Relaxed surfaces of Mn5Ge4O18 (P-421m)

Miller indices refer to the conventional cell with roughly a = 4.4 Å, c = 25.8 Å. A slab's termination, or an adsorbate's site, needn't be the most stable one. Unless it was free, the lattice is the bulk crystal's, which may come from another functional.

A (101) slab (24 Ge, 30 Mn and 108 O atoms), relaxed in r2SCAN:
162
Lattice="4.3943 0 0 0 26.1844 0 0 0 29.9355" pbc="T T F"
O 4.055 3.05 6.974
O 3.834 6.272 7.489
O 3.737 9.057 7.991
O 1.005 0.522 8.137
Mn 0.045 1.905 8.127
Mn 0.101 4.731 8.171
O 3.735 11.851 8.456
Ge 4.285 7.504 8.727
O 0.984 3.164 8.902
O 3.747 14.655 8.931
O 3.105 1.626 9.149
O 0.996 5.999 9.24
Ge 4.267 10.29 9.188
O 3.691 17.461 9.467
O 3.054 4.393 9.603
O 0.965 8.744 9.703
Ge 4.27 13.082 9.655
Mn 2.026 0.048 9.79
O 3.641 20.251 9.994
O 3.094 7.22 10.087
O 1.187 24.792 10.121
O 0.957 11.54 10.169
Ge 4.274 15.871 10.152
Mn 2.223 2.918 10.268
O 3.653 23.033 10.451
Mn 2.184 5.655 10.64
O 3.079 10.025 10.558
Mn 4.275 18.688 10.635
O 0.954 14.334 10.653
O 1.258 1.318 10.763
O 3.075 12.836 11.024
O 3.43 25.941 10.965
Ge 2.153 8.468 11.123
O 0.949 17.119 11.107
Mn 4.265 21.496 11.144
O 1.3 4.129 11.285
O 3.071 15.644 11.505
Mn 4.385 24.32 11.469
O 3.499 2.594 11.552
Ge 2.152 11.289 11.588
O 0.931 19.986 11.622
O 1.297 6.926 11.718
O 3.509 5.403 12.013
O 3.06 18.479 11.96
Mn 4.33 0.989 12.132
Ge 2.151 14.102 12.068
O 0.915 22.809 12.09
O 1.288 9.741 12.181
O 3.487 8.236 12.469
Ge 2.14 16.928 12.53
O 3.059 21.315 12.455
Mn 4.363 3.848 12.625
O 0.836 25.653 12.642
O 1.288 12.554 12.653
O 3.484 11.058 12.937
O 3.045 24.142 12.897
Mn 2.13 19.781 13.003
Ge 4.359 6.677 13.062
O 1.287 15.375 13.128
O 0.835 2.271 13.18
O 3.034 0.781 13.433
O 3.484 13.877 13.408
Ge 4.349 9.504 13.531
Mn 2.149 22.633 13.483
O 1.28 18.214 13.578
O 0.833 5.127 13.678
O 3.034 3.606 13.933
O 3.483 16.706 13.869
Ge 4.349 12.327 14.003
Mn 2.146 25.405 13.982
O 0.824 7.95 14.128
O 1.268 21.044 14.063
O 3.025 6.444 14.408
O 3.479 19.544 14.365
Mn 2.15 2.044 14.526
Ge 4.35 15.158 14.473
O 0.822 10.773 14.595
O 1.278 23.871 14.573
O 3.02 9.271 14.872
Mn 4.352 18 14.939
O 3.48 22.377 14.857
Mn 2.154 4.865 14.999
O 1.282 0.485 15.078
O 0.822 13.595 15.065
O 3.019 12.094 15.342
Mn 4.348 20.822 15.409
O 3.472 25.182 15.363
Ge 2.153 7.708 15.464
O 0.828 16.422 15.528
O 1.283 3.321 15.572
O 3.021 14.917 15.81
O 3.466 1.821 15.871
Ge 2.152 10.539 15.934
O 0.838 19.259 16.001
Mn 4.342 23.642 15.951
O 1.286 6.16 16.068
O 3.031 17.74 16.261
Mn 4.343 0.238 16.449
O 3.478 4.652 16.358
Ge 2.151 13.362 16.406
O 1.288 8.989 16.529
O 0.837 22.081 16.498
O 3.485 7.491 16.809
O 3.036 20.593 16.76
Mn 4.326 3.085 16.936
Ge 2.161 16.189 16.875
O 1.286 11.808 17
O 0.846 24.909 17.04
O 3.485 10.312 17.284
Mn 2.165 19.019 17.314
O 3.034 23.402 17.301
Ge 4.338 5.937 17.407
O 0.86 1.549 17.483
O 1.289 14.631 17.468
O 3.113 0.045 17.836
O 3.485 13.125 17.756
Mn 2.135 21.879 17.803
Ge 4.348 8.763 17.869
O 1.309 17.464 17.924
O 0.864 4.386 17.975
O 3.493 15.941 18.221
O 3.13 2.876 18.313
Ge 4.349 11.577 18.348
O 0.874 7.222 18.431
O 1.297 20.274 18.382
Mn 2.178 24.728 18.463
O 3.492 18.739 18.656
Mn 2.069 1.356 18.791
O 3.146 5.745 18.829
Ge 4.349 14.398 18.813
O 0.878 10.03 18.913
O 1.244 23.116 18.981
O 3.45 21.543 19.181
Mn 2.08 4.172 19.3
O 3.151 8.532 19.284
Mn 4.38 17.214 19.297
O 0.882 12.841 19.379
O 1.435 26.013 19.496
Mn 0.024 19.953 19.668
Ge 2.076 6.99 19.785
O 3.154 11.326 19.767
O 0.896 15.648 19.85
O 3.385 24.26 19.815
O 1.451 2.61 19.942
O 3.162 14.122 20.234
Mn 4.218 22.82 20.159
Ge 2.072 9.781 20.281
O 0.855 18.476 20.333
O 1.494 5.401 20.469
Ge 2.069 12.574 20.749
O 3.193 16.866 20.699
O 0.91 21.237 20.786
O 1.55 8.208 21.005
O 3.185 19.699 21.044
Ge 2.087 15.36 21.209
O 1.538 11.012 21.48
Mn 2.297 18.131 21.768
Mn 2.243 20.961 21.81
O 3.202 22.347 21.803
O 1.539 13.807 21.945
O 1.633 16.592 22.446
O 1.861 19.825 22.968
